Relaxed surfaces of Sr2Ru3O8 (C2/m)

Miller indices refer to the conventional cell with roughly a = 11.5 Å, b = 6.4 Å, c = 5.3 Å, beta = 110.6°. A slab's termination, or an adsorbate's site, needn't be the most stable one. Unless it was free, the lattice is the bulk crystal's, which may come from another functional.

A (111) slab with CO added as an adsorbate (1 C, 49 O, 18 Ru and 12 Sr atoms), relaxed in r2SCAN with the first 24 atoms held:
80
Lattice="6.5703 0 0 2.8336 16.2542 0 0 0 25.495" pbc="T T F"
O 2.062 6.524 6.982
O 3.486 14.653 6.987
O 1.803 3.487 7.449
O 3.224 11.615 7.451
O 6.021 4.976 7.569
O 7.443 13.105 7.571
O 2.153 0.821 7.663
O 3.567 8.948 7.658
Sr 4.303 3.264 7.785
Sr 5.723 11.394 7.787
Ru 0.37 0.086 7.864
Ru 1.785 8.211 7.86
Ru 1.215 5.208 8.117
Ru 2.636 13.336 8.12
Sr 4.732 6.934 8.497
Sr 6.152 15.061 8.499
O 6.02 1.657 8.57
O 7.439 9.784 8.566
Ru 1.304 2.218 8.857
O 7.167 6.994 8.861
Ru 2.722 10.344 8.856
O 8.588 15.122 8.864
O 3.087 5.236 8.993
O 4.509 13.361 8.995
O 3.103 2.57 9.813
O 0.939 4.051 9.799
O 4.53 10.682 9.794
O 2.366 12.177 9.785
O 1.048 1.379 10.745
Ru 2.824 4.425 10.738
O 2.484 9.471 10.72
Ru 4.249 12.534 10.711
O 4.777 7.711 10.804
O 6.215 15.882 10.777
Sr 7.404 7.725 11.177
Sr 8.81 15.877 11.168
O 4.635 4.894 11.337
O 6.073 13.042 11.268
Ru 2.825 1.446 11.482
Ru 4.255 9.547 11.481
O 3.96 14.207 11.701
O 2.534 6.056 11.768
Sr 7.773 11.385 11.863
Sr 6.342 3.298 11.994
O 2.308 3.279 12.25
O 6.045 9.677 12.213
O 3.762 11.391 12.202
O 4.601 1.528 12.265
Ru 4.349 6.567 12.347
Ru 5.758 14.685 12.275
O 2.527 0.262 13.151
O 6.226 7.033 13.155
O 3.987 8.437 13.192
O 7.651 15.049 13.183
Ru 5.819 8.818 14.047
O 5.537 13.842 13.976
Ru 4.331 0.572 14.05
O 4.165 5.745 14.093
O 8.043 12.014 14.192
O 6.246 1.081 14.37
O 7.714 9.283 14.383
Sr 3.876 12.191 14.521
O 6.463 3.862 14.552
Sr 2.393 4.107 14.609
Ru 7.42 13.832 14.869
Ru 6.011 5.862 15.034
O 3.426 1.898 15.138
Ru 6.813 10.833 15.145
Ru 5.261 2.521 15.186
O 4.973 10.158 15.221
Sr 4.278 15.823 15.256
Sr 2.961 7.721 15.438
O 2.587 14.112 15.432
O 1.201 6.024 15.532
O 5.516 7.662 15.499
O 6.799 15.599 15.481
O 6.502 12.494 15.996
O 4.497 3.879 16.454
C 4.76 5.176 16.473
O 4.019 5.936 17.094

A (111) slab with CO added as an adsorbate (1 C, 49 O, 18 Ru and 12 Sr atoms, net moment 2 μB), relaxed in r2SCAN with the first 24 atoms held:
80
Lattice="6.5703 0 0 2.8336 16.2542 0 0 0 25.495" pbc="T T F"
O 2.062 6.524 6.982
O 3.486 14.653 6.987
O 1.803 3.487 7.449
O 3.224 11.615 7.451
O 6.021 4.976 7.569
O 7.443 13.105 7.571
O 2.153 0.821 7.663
O 3.567 8.948 7.658
Sr 4.303 3.264 7.785
Sr 5.723 11.394 7.787
Ru 0.37 0.086 7.864
Ru 1.785 8.211 7.86
Ru 1.215 5.208 8.117
Ru 2.636 13.336 8.12
Sr 4.732 6.934 8.497
Sr 6.152 15.061 8.499
O 6.02 1.657 8.57
O 7.439 9.784 8.566
Ru 1.304 2.218 8.857
O 7.167 6.994 8.861
Ru 2.722 10.344 8.856
O 8.588 15.122 8.864
O 3.087 5.236 8.993
O 4.509 13.361 8.995
O 3.11 2.558 9.803
O 0.937 4.049 9.779
O 4.528 10.688 9.8
O 2.356 12.175 9.787
O 1.068 1.33 10.726
Ru 2.816 4.411 10.717
O 2.489 9.453 10.717
Ru 4.235 12.545 10.724
O 4.821 7.745 10.793
O 6.19 15.826 10.821
Sr 7.373 7.722 11.184
Sr 8.794 15.854 11.194
O 4.621 4.918 11.302
O 6.028 13.03 11.358
Ru 2.844 1.43 11.502
Ru 4.257 9.553 11.481
O 2.499 6.074 11.704
Sr 6.325 3.259 11.837
O 3.91 14.163 11.793
Sr 7.739 11.385 11.886
O 4.627 1.552 12.234
O 2.312 3.265 12.216
O 3.72 11.365 12.197
Ru 4.296 6.584 12.292
O 6.061 9.649 12.32
Ru 5.732 14.702 12.349
O 2.591 0.324 13.21
O 6.175 6.949 13.239
O 3.95 8.448 13.155
O 7.603 15.136 13.223
O 4.008 5.787 14.016
Ru 4.404 0.712 14.131
Ru 5.785 8.829 14.099
O 5.517 13.935 14.134
O 6.493 4.06 14.157
O 7.857 12.217 14.168
O 6.26 1.289 14.405
Sr 3.777 12.324 14.396
Sr 2.36 4.101 14.518
O 7.622 9.398 14.636
Ru 5.873 5.825 14.905
Ru 7.402 14.014 14.949
Ru 5.308 2.825 15.144
O 5.206 10.419 15.064
Sr 2.741 7.752 15.198
O 3.52 2.091 15.322
Sr 4.3 15.992 15.292
O 2.621 14.266 15.391
O 1.058 6.037 15.477
O 5.291 7.595 15.517
O 6.817 15.752 15.593
Ru 6.961 11.057 15.651
O 5.008 4.504 16.029
O 6.866 12.851 16.335
C 6.758 10.242 17.279
O 6.717 9.759 18.327

A (111) slab (48 O, 18 Ru and 12 Sr atoms), relaxed in r2SCAN with the first 24 atoms held:
78
Lattice="6.5703 0 0 2.8336 16.2542 0 0 0 25.495" pbc="T T F"
O 2.062 6.524 6.982
O 3.486 14.653 6.987
O 1.803 3.487 7.449
O 3.224 11.615 7.451
O 6.021 4.976 7.569
O 7.443 13.105 7.571
O 2.153 0.821 7.663
O 3.567 8.948 7.658
Sr 4.303 3.264 7.785
Sr 5.723 11.394 7.787
Ru 0.37 0.086 7.864
Ru 1.785 8.211 7.86
Ru 1.215 5.208 8.117
Ru 2.636 13.336 8.12
Sr 4.732 6.934 8.497
Sr 6.152 15.061 8.499
O 6.02 1.657 8.57
O 7.439 9.784 8.566
Ru 1.304 2.218 8.857
O 7.167 6.994 8.861
Ru 2.722 10.344 8.856
O 8.588 15.122 8.864
O 3.087 5.236 8.993
O 4.509 13.361 8.995
O 3.109 2.568 9.812
O 0.933 4.051 9.779
O 4.527 10.694 9.811
O 2.353 12.177 9.78
O 1.066 1.34 10.73
Ru 2.807 4.424 10.721
O 2.482 9.468 10.727
Ru 4.226 12.55 10.722
O 4.798 7.74 10.796
O 6.217 15.868 10.798
Sr 7.356 7.751 11.185
Sr 8.774 15.878 11.188
O 4.609 4.926 11.315
O 6.028 13.052 11.317
Ru 2.84 1.446 11.507
Ru 4.256 9.572 11.506
O 2.492 6.091 11.705
O 3.911 14.217 11.706
Sr 6.316 3.266 11.836
Sr 7.734 11.393 11.838
O 2.3 3.277 12.221
O 3.719 11.402 12.221
O 4.615 1.552 12.283
Ru 4.294 6.594 12.297
O 6.032 9.677 12.281
Ru 5.713 14.72 12.299
O 2.573 0.323 13.203
O 6.166 6.97 13.24
O 3.986 8.45 13.201
O 7.586 15.096 13.242
O 4.017 5.784 14.026
O 5.436 13.908 14.027
Ru 4.375 0.679 14.153
O 6.507 4.025 14.162
Ru 5.791 8.806 14.153
O 7.926 12.151 14.163
O 6.234 1.238 14.437
O 7.648 9.364 14.435
Sr 2.372 4.09 14.523
Sr 3.791 12.214 14.523
Ru 5.887 5.811 14.906
Ru 7.307 13.937 14.908
Ru 5.316 2.804 15.154
Sr 2.796 7.76 15.23
Ru 6.733 10.932 15.156
Sr 4.216 15.886 15.233
O 3.529 2.072 15.349
O 4.947 10.201 15.353
O 1.082 6.045 15.452
O 2.501 14.17 15.454
O 5.3 7.536 15.565
O 6.718 15.661 15.566
O 5.035 4.491 16.034
O 6.457 12.618 16.038

A (53-1) slab (64 O, 24 Ru and 16 Sr atoms, net moment 4 μB), relaxed in r2SCAN+rVV10 with the first 37 atoms held:
104
Lattice="7.0119 0 0 -2.802 16.3219 0 0 0 27.8294" pbc="T T F"
Ru 2.806 7.368 11.847
O 4.464 8.416 11.899
O 3.944 5.644 12.185
O 1.347 6.102 12.246
Ru 2.377 4.383 12.28
O 3.347 2.656 12.364
O 0.818 3.099 12.356
O 0.219 0.354 12.691
Ru 1.923 1.346 12.692
Sr 1.48 10.827 12.948
O 0.38 16.196 13.001
O 3.894 13.213 13.103
Sr 5.617 2.279 13.157
Ru -1.844 11.738 13.402
O -0.187 12.787 13.454
O -0.706 10.015 13.74
Ru 4.738 8.754 13.835
O 3.708 10.473 13.801
O 5.708 7.027 13.919
O 3.18 7.47 13.91
O 2.58 4.725 14.246
Ru 4.284 5.717 14.247
Sr 3.841 15.198 14.503
O 5.544 4.245 14.556
O 2.045 1.262 14.658
Sr 0.966 6.65 14.711
O 4.976 0.836 15.009
Ru 0.517 16.109 14.957
O 1.655 14.386 15.295
Ru 0.087 13.124 15.389
O -0.943 14.844 15.355
O 1.057 11.398 15.474
O -1.471 11.841 15.465
O 4.941 9.096 15.801
Ru -0.367 10.088 15.802
Sr 1.992 3.247 16.058
O 0.893 8.616 16.111
O 0.011 5.496 7.4
O 4.23 4.157 8.071
Ru 6.029 4.319 8.217
O 0.023 2.767 8.437
Sr -1.436 14.657 8.431
O 0.648 16.129 8.412
Sr 2.219 5.576 8.6
O 3.665 16.126 8.764
Ru 2.078 15.112 8.88
O 3.32 13.346 9.101
O 0.676 13.561 9.106
O 2.743 10.315 9.216
Ru 1.756 11.978 9.328
O 0.293 10.693 9.372
Sr 3.612 2.105 9.577
O -0.262 8.034 9.604
Ru 1.307 9.006 9.698
O 2.677 7.487 9.874
Sr 5.036 9.893 9.996
O -0.75 4.376 10.101
O 1.981 3.949 10.298
Ru 0.347 2.713 10.396
O 1.658 1.172 10.648
Ru 6.921 0.201 10.693
O 5.672 1.737 10.716
O -1.852 14.759 10.791
O 2.627 15.154 10.809
Ru 3.791 13.41 11.13
O 2.077 12.4 11.182
Sr -0.896 6.495 11.382
O -2.016 11.869 11.429
O 1.585 8.847 11.592
Sr 0.387 14.257 11.611
O 4.394 5.581 16.206
Sr 3.36 11.02 16.262
Ru 5.639 4.074 16.528
O 0.273 5.185 16.551
O -0.118 2.372 16.874
Ru 5.274 1.164 16.954
O 4.159 2.83 16.961
O 0.837 16.225 17.027
O 3.413 15.741 17.054
Ru 1.912 14.492 17.344
O 0.224 13.462 17.373
Sr 4.358 7.539 17.605
O 3.177 13.048 17.593
O -0.141 10.134 17.716
O 2.836 9.444 18.005
Sr -1.327 15.52 17.984
Ru 1.031 8.636 18.111
O 2.042 6.94 18.241
Ru 0.576 5.68 18.373
O -0.434 7.348 18.511
O 6.02 4.299 18.604
O 1.677 4.143 18.691
Ru 0.277 2.609 18.767
O 5.657 1.512 18.905
O 1.679 1.466 19.087
Sr 3.755 2.901 19.311
O 4.542 11.281 19.31
O 1.957 14.279 19.273
Sr -0.147 11.994 19.362
Ru 3.444 13.032 19.471
Ru 2.79 10.57 19.615
O 1.207 9.493 19.845
O -2.015 13.855 19.758
O 2.3 12.103 20.701

A (31-1) slab (64 O, 24 Ru and 16 Sr atoms), relaxed in r2SCAN+rVV10 with the first 40 atoms held:
104
Lattice="8.2093 0 0 0.8755 13.9964 0 0 0 27.7891" pbc="T T F"
Sr 3.637 1.241 11.913
Ru 1.621 5.128 11.946
Sr 4.075 8.239 11.913
Ru 2.059 12.126 11.946
Sr 7.353 2.036 11.958
Sr 7.791 9.035 11.958
O 2.724 3.489 12.337
O 3.162 10.487 12.337
O 3.285 6.056 12.567
O 3.723 13.054 12.567
Ru 4.514 4.517 12.678
Ru 4.952 11.515 12.678
O 6.068 5.695 12.962
O 6.506 12.694 12.962
O 5.359 2.803 13.124
O 5.797 9.802 13.124
O 1.18 4.952 13.895
O 1.617 11.951 13.895
O 0.433 2.029 13.999
O 0.871 9.028 13.999
Ru 1.988 3.194 14.272
Ru 2.426 10.192 14.272
O 3.234 1.69 14.466
O 3.671 8.688 14.466
O 3.804 4.187 14.626
O 4.242 11.185 14.626
Ru 4.92 2.556 15.043
Sr 7.374 5.667 15.01
Ru 5.358 9.554 15.043
Sr 7.812 12.665 15.01
Sr 2.881 6.462 15.056
Sr 3.319 13.461 15.056
O 6.023 0.916 15.434
O 6.461 7.915 15.434
O 6.585 3.484 15.664
O 7.023 10.482 15.664
Ru 7.814 1.945 15.776
Ru 8.251 8.943 15.776
O 1.159 3.123 16.059
O 1.597 10.121 16.059
O 2.884 9.961 7.828
O 2.443 13.756 7.842
O 5.294 13.756 7.801
O 1.923 7.15 7.876
Ru 3.488 8.304 8.311
O 4.792 6.787 8.354
Ru 2.976 0.826 8.654
O 4.426 2.161 8.822
O 5.292 9.157 8.813
Sr 4.546 11.582 8.79
Sr 4.12 4.569 8.93
Sr 0.9 10.806 8.941
Ru 5.689 0.645 8.962
O 7.558 5.784 9.04
Ru 6.424 7.587 9.033
Sr 0.47 3.592 9.074
O 8.004 12.986 9.179
O 7.489 1.517 9.27
O 8.083 8.617 9.414
Ru 0.652 0.082 9.492
Ru 1.015 6.947 9.506
O 2.067 5.246 9.983
O 2.583 8.09 9.98
O 1.897 1.612 10.079
O 2.538 12.315 10.077
O 5.666 0.531 10.91
O 5.348 4.604 10.892
O 6.077 7.498 10.9
O 5.733 11.638 10.887
Ru 6.909 5.744 11.121
Ru 7.325 12.759 11.145
O 8.159 4.211 11.375
O 8.56 11.233 11.357
O 0.47 6.749 11.495
O 0.923 13.748 11.451
O 0.461 0.235 16.194
O 0.937 7.315 16.22
O 4.412 6.432 16.928
O 4.494 2.36 16.991
O 4.909 9.374 16.954
O 4.71 13.438 17.042
Ru 5.364 0.592 17.398
Ru 5.962 7.638 17.378
O 7.104 6.008 17.476
O 7.488 13.056 17.622
O 7.162 1.629 17.741
O 7.688 8.644 17.81
O 1.794 5.412 17.924
Ru 1.015 13.884 18.05
Sr 2.44 2.994 18.121
Sr 6.148 3.886 18.125
Sr 2.862 9.984 18.148
Sr 6.557 10.842 18.122
Ru 0.6 6.847 18.209
O 2.037 12.316 18.474
Ru 3.577 6.266 18.576
Ru 3.859 13.245 18.748
O 1.661 0.784 18.811
O 2.359 7.643 18.856
O 5.086 7.425 19.019
O 4.442 0.495 19.094
O 4.528 11.579 19.158
O 4.036 4.666 19.25
O 8.189 6.806 19.794

A (31-3) slab (64 O, 24 Ru and 16 Sr atoms), relaxed in r2SCAN+rVV10 with the first 38 atoms held:
104
Lattice="10.8291 0 0 -5.134 9.8686 0 0 0 28.4311" pbc="T T F"
O -0.047 8.412 11.797
O 7.183 0.015 11.974
Ru 0.844 3.605 12.096
Sr 8.612 1.962 12.276
O -0.176 5.273 12.353
O 5.259 6.697 12.406
O 2.048 7.231 12.695
O -3.289 8.655 12.697
Sr 3.9 2.104 12.797
Ru 0.842 0.453 12.953
O 5.259 4.069 13.12
O 7.451 5.525 13.289
Ru 1.124 8.843 13.386
O -0.049 2.285 13.462
O 2.047 3.757 13.639
Ru 6.537 7.347 13.761
Sr 3.476 5.704 13.941
O 5.517 9.014 14.018
O 5.257 0.57 14.071
O 2.046 1.104 14.36
O 7.538 2.528 14.362
Sr -1.236 5.845 14.462
Ru 6.535 4.195 14.618
O 0.123 7.811 14.785
O 2.315 9.266 14.955
Ru 1.122 2.716 15.051
O 5.644 6.027 15.127
O -3.089 7.498 15.304
Ru 6.535 1.22 15.426
Sr -1.66 9.445 15.606
O 5.515 2.887 15.683
O 0.121 4.312 15.736
O 7.739 4.845 16.025
O 2.402 6.27 16.028
Sr 4.457 9.587 16.127
Ru 1.399 7.936 16.283
O 0.121 1.684 16.45
O 2.313 3.139 16.62
O 1.248 6.28 7.441
O -3.427 7.343 8.107
Sr 3.483 0.925 8.233
O 4.568 2.966 8.156
O 6.838 4.381 8.334
Ru 6.019 8.553 8.567
O 1.583 2.47 8.838
Ru 0.67 7.184 8.765
O 4.555 7.222 8.817
O 10.248 0.386 8.852
Sr 2.906 4.601 8.881
Ru 6.087 6.05 8.888
O -0.292 8.917 9.004
O 6.87 1.296 9.355
Sr -1.92 4.319 9.443
O -3.425 9.715 9.4
Ru 5.84 2.926 9.494
O -0.605 6.274 9.85
O 1.864 8.109 9.928
Ru 0.611 1.371 9.984
O 5.012 4.761 10.154
O 7.24 6.079 10.414
Ru 0.84 9.824 10.413
O 4.775 1.521 10.522
Sr -2.194 8.051 10.628
O -0.431 2.928 10.709
O 7.109 3.476 11.017
O 1.82 4.909 11.004
Sr 3.934 8.258 11.112
Ru 0.828 6.599 11.273
O 10.449 0.316 11.474
O 1.754 1.779 11.6
Ru 6.25 5.08 11.741
Ru 6.804 6.49 16.705
O 0.503 9.744 16.787
O 7.705 1.421 16.929
Ru 1.406 4.961 17.052
Sr -1.657 3.323 17.324
O 0.417 6.626 17.381
O 5.945 8.164 17.381
O 2.666 8.618 17.644
O 2.557 0.189 17.818
Sr 4.397 3.459 17.753
O 5.461 5.604 17.781
Ru 1.412 1.756 17.981
O -2.634 6.933 18.098
Ru 6.802 0.378 18.416
O 0.518 3.641 18.457
O 2.62 5.172 18.632
Ru -3.599 8.664 18.86
Sr 3.979 7.209 18.989
O 0.553 0.427 19.109
O 5.694 1.951 19.096
Ru 6.948 5.638 19.05
O 2.566 2.507 19.418
O 8.034 1.476 19.578
O -2.307 4.594 19.599
Sr -0.591 6.937 19.56
O 0.734 9.139 19.578
Ru 7.137 3.135 19.679
O 6.217 7.269 19.862
Ru 1.613 4.193 19.961
Sr 3.991 0.727 20.236
O -2.291 8.602 20.191
O 5.911 4.488 20.254
O 0.914 5.454 20.963

A (53-1) slab (64 O, 24 Ru and 16 Sr atoms, net moment 2 μB), relaxed in r2SCAN+rVV10 with the first 37 atoms held:
104
Lattice="7.0119 0 0 -2.802 16.3219 0 0 0 28.0464" pbc="T T F"
O 5.708 7.027 11.78
O 3.18 7.47 11.771
O 2.58 4.725 12.107
Ru 4.284 5.717 12.108
O 5.544 4.245 12.417
Sr 3.841 15.198 12.364
O 2.045 1.262 12.519
Sr 0.966 6.65 12.573
Ru 0.517 16.109 12.818
O 4.976 0.836 12.87
O 1.655 14.386 13.156
O -0.943 14.844 13.216
O 1.057 11.398 13.335
O -1.471 11.841 13.326
Ru 0.087 13.124 13.25
O 4.941 9.096 13.662
Ru -0.367 10.088 13.663
Sr 1.992 3.247 13.919
O 0.893 8.616 13.972
O 4.407 5.633 14.074
Sr 3.328 11.021 14.127
Ru 5.68 4.158 14.373
O 0.325 5.207 14.425
O -0.194 2.435 14.711
Ru 5.251 1.173 14.805
O 4.22 2.892 14.771
O 3.418 15.769 14.89
O 0.89 16.212 14.881
O 0.29 13.467 15.217
Ru 1.995 14.458 15.218
Sr 4.354 7.618 15.474
O 3.254 12.986 15.527
O -0.244 10.004 15.629
Sr -1.323 15.392 15.682
Ru 1.029 8.529 15.928
O 2.687 9.578 15.98
O 2.167 6.806 16.265
Sr 3.781 2.605 7.889
O 5.952 4.194 8.138
O 1.935 4.116 8.299
O 1.56 1.298 8.426
Ru 0.282 2.979 8.436
O 5.876 1.54 8.509
O -1.887 14.574 8.636
O 2.72 15.028 8.828
Ru 4.174 16.23 8.751
O 2.101 12.403 8.975
Ru 3.721 13.219 9.128
Sr -0.924 6.522 9.26
O 1.324 8.6 9.321
O -1.939 11.863 9.341
Sr 0.414 14.221 9.405
Ru 2.677 7.593 9.832
O 4.41 8.331 9.764
O 3.796 5.751 10.006
O 3.345 2.687 10.229
Ru 2.322 4.463 10.162
O 1.288 6.103 10.154
O 0.783 3.108 10.33
Ru 1.921 1.369 10.543
O 0.2 0.408 10.593
Sr 1.435 10.771 10.665
O 0.332 16.171 10.856
O 3.951 13.189 11.021
Sr 5.548 2.274 11.065
Ru -1.825 11.699 11.269
O -0.161 12.782 11.304
O -0.694 9.974 11.614
O 3.674 10.438 11.613
Ru 4.722 8.754 11.682
O 1.623 3.861 16.444
O 6.058 4.28 16.437
Ru 0.617 5.539 16.369
O -0.429 7.255 16.366
O 5.467 1.525 16.761
Ru 0.159 2.545 16.776
O 1.389 1.062 17.019
Sr -0.279 11.991 17
O 2.137 14.381 17.188
Sr 3.893 3.502 17.386
Ru 3.36 12.86 17.503
O -1.984 13.913 17.473
O 4.542 11.186 17.827
O 4.07 8.265 17.933
Ru 3.031 9.865 17.898
O 1.908 11.57 17.887
O 1.511 8.582 17.984
Ru 2.678 6.756 18.211
O 0.961 5.982 18.295
Sr 4.939 0.053 18.632
O 0.265 2.363 18.699
O 4.037 5.743 18.685
Sr -0.707 7.77 18.817
Ru 1.609 0.97 18.906
O 3.218 1.86 19.038
O -0.195 15.568 19.135
Ru -1.664 14.322 19.298
O -2.623 16.005 19.531
O -0.663 12.69 19.606
O 3.803 12.935 19.551
Ru 5.067 11.12 19.745
O 3.374 10.246 19.834
O -0.505 10.063 20.076
Sr 1.517 11.737 20.224

A (33-1) slab (48 O, 18 Ru and 12 Sr atoms, net moment 2 μB), relaxed in r2SCAN+rVV10 with the first 32 atoms held:
78
Lattice="6.5714 0 0 -1.3147 14.9014 0 0 0 26.9111" pbc="T T F"
O 5.223 8.587 11.138
Ru 4.939 6.638 11.227
O 6.236 1.811 11.334
O 0.18 6.34 11.943
Ru 1.463 1.506 12.057
O -0.066 14.457 12.09
O 1.461 11.819 12.311
O 2.011 3.363 12.433
Sr 4.544 3.05 12.531
Ru 1.751 13.799 12.539
O 2.869 9.382 12.633
Sr 0.264 9.681 12.558
O 3.332 0.886 12.782
Ru 3.333 11.244 13.044
O 3.618 13.193 12.955
O 4.63 6.418 13.151
O 5.146 10.946 13.76
O -0.356 4.162 13.908
Ru -0.143 6.112 13.874
O 1.17 1.524 14.129
Sr 2.939 7.656 14.349
O 0.406 7.969 14.251
Ru 1.461 3.504 14.356
Sr 5.23 14.287 14.375
O 1.264 13.988 14.451
O 1.727 5.492 14.599
O 3.327 2.898 14.772
Ru 3.043 0.949 14.861
O 3.025 11.024 14.969
O 4.855 0.651 15.577
O 4.61 8.768 15.725
Ru 4.823 10.718 15.691
O 1.621 7.447 7.64
O 3.266 5.237 8.406
Ru 3.147 7.165 8.454
O 4.613 2.539 8.776
Sr -0.199 8.632 8.842
O 3.908 8.874 8.81
O 5.916 0.164 8.997
Sr 3.422 0.507 8.978
Ru 4.87 4.501 9.03
O 0.092 3.837 9.211
O 5.28 6.516 9.227
Ru 6.386 1.906 9.442
O 0.188 11.998 9.475
O 1.743 1.689 10.125
O 1.513 9.657 10.275
Ru 1.704 11.669 10.358
Sr 1.774 4.948 10.547
O 3.069 7.159 10.453
Sr 4.874 13.288 10.618
O 2.273 13.622 10.616
Ru 3.352 9.132 10.704
O 4.422 4.76 10.878
O 3.664 11.129 10.94
O -0.454 6.181 15.978
O 5.414 12.577 16.052
Ru -0.132 8.162 16.194
O 0.967 3.681 16.278
Sr 4.924 4.01 16.284
Sr 1.413 12.368 16.349
O 0.123 10.138 16.414
Ru 1.52 5.635 16.547
O 1.717 7.642 16.633
O 2.787 0.775 16.8
O 3.052 5.324 17.409
Ru 4.7 0.511 17.468
O 3.133 13.478 17.598
O 4.487 10.818 17.69
O 5.201 2.249 17.924
Ru 4.913 12.797 17.913
Sr 1.082 1.9 17.957
Sr 3.44 8.666 18.04
O -0.683 8.438 18.089
O 5.145 14.745 18.171
Ru 0.1 10.141 18.424
O -0.003 12.085 18.52
O 1.62 9.847 19.223

A (51-3) slab (64 O, 24 Ru and 16 Sr atoms), relaxed in r2SCAN+rVV10 with the first 39 atoms held:
104
Lattice="7.0119 0 0 3.0414 16.4126 0 0 0 28.5055" pbc="T T F"
O 5.671 7.501 12.072
O 7.982 14.52 12.128
O 6.306 0.354 12.339
Ru 4.071 12.192 12.317
Sr 2.231 9.249 12.554
Ru 1.864 5.307 12.72
O 6.972 10.12 12.658
O 3.708 0.443 12.791
Sr 1.48 1.364 12.854
O 4.444 10.27 13.075
Ru 9.687 14.836 13.068
O 5.031 3.106 13.318
O 5.728 12.479 13.327
O 2.797 12.947 13.618
O 2.067 3.554 13.674
Ru 5.167 1.226 13.863
O 3.432 5.801 13.885
Sr 6.369 14.695 14.1
O 4.099 15.567 14.204
O 7.846 5.89 14.337
Ru 6.003 10.753 14.266
Sr 5.618 6.81 14.4
Ru 3.772 3.87 14.614
O 8.582 15.717 14.621
O 6.825 1.513 14.873
O 2.157 8.553 14.865
O 3.894 1.981 15.164
O 6.205 9.001 15.22
Ru 2.294 6.672 15.409
O 7.57 11.247 15.431
Sr 7.466 3.729 15.646
O 5.195 4.601 15.75
Ru 3.129 16.2 15.812
O 4.972 11.336 15.884
Sr 2.744 12.257 15.947
O 2.667 4.751 16.167
Ru 7.91 9.317 16.16
O 3.951 6.959 16.419
O 6.296 13.999 16.411
O 3.92 0.276 8.024
Sr 6.1 1.489 8.346
O 1.232 0.495 8.399
O 3.262 12.057 8.508
O 2.557 3.243 8.696
O 6.528 13.629 9.006
O 6.744 3.56 9.129
Ru 7.379 15.186 9.061
Ru 2.611 1.338 9.298
O 1.131 5.984 9.316
Sr 4.163 14.603 9.372
O 9.034 15.733 9.758
Ru 1.338 4.052 9.887
O 5.431 6.055 9.853
Sr 3.261 6.95 9.925
Ru 3.628 11.207 9.933
O 6.839 8.566 10.24
O 4.394 1.645 10.262
O 5.899 16.007 10.35
O 3.869 9.284 10.463
O 1.529 2.275 10.653
Ru 6.931 6.722 10.665
O 5.365 11.24 10.703
Sr 5.072 3.853 10.99
O 2.828 4.756 11.113
Ru 7.723 16.33 11.182
Sr 7.288 12.416 11.3
O 2.419 11.432 11.377
O 7.284 4.876 11.54
Ru 5.601 9.359 11.512
O 3.884 14.051 11.725
O 1.603 7.063 11.812
O 3.334 14.422 16.745
O 8.067 7.468 16.75
O 1.648 0.265 17.007
Ru 6.415 12.136 16.979
Sr 4.625 9.1 17.264
O 2.375 10.065 17.307
O 5.992 0.289 17.366
Sr 3.855 1.322 17.402
Ru 4.275 5.188 17.4
O 6.786 10.182 17.722
Ru 5.002 14.727 17.738
O 6.172 5.232 17.96
O 8.09 12.357 18.022
O 0.684 2.888 18.072
O 4.516 3.405 18.311
O 5.172 12.876 18.262
Ru 0.486 1.038 18.551
Sr 8.646 14.606 18.645
O 2.832 5.753 18.674
Ru 8.337 10.504 18.865
O 6.431 15.546 18.921
Sr 7.648 6.896 19.086
Ru 6.331 3.779 19.283
O 3.788 15.496 19.275
O 5.195 7.854 19.442
Ru 4.334 6.31 19.589
O 6.308 1.913 19.782
O 8.328 9.215 20.034
Ru 2.255 0.213 20.066
Sr 2.7 3.547 20.08
O 7.595 4.678 20.236
O 4.925 4.85 20.486
O 2.778 1.383 21.244
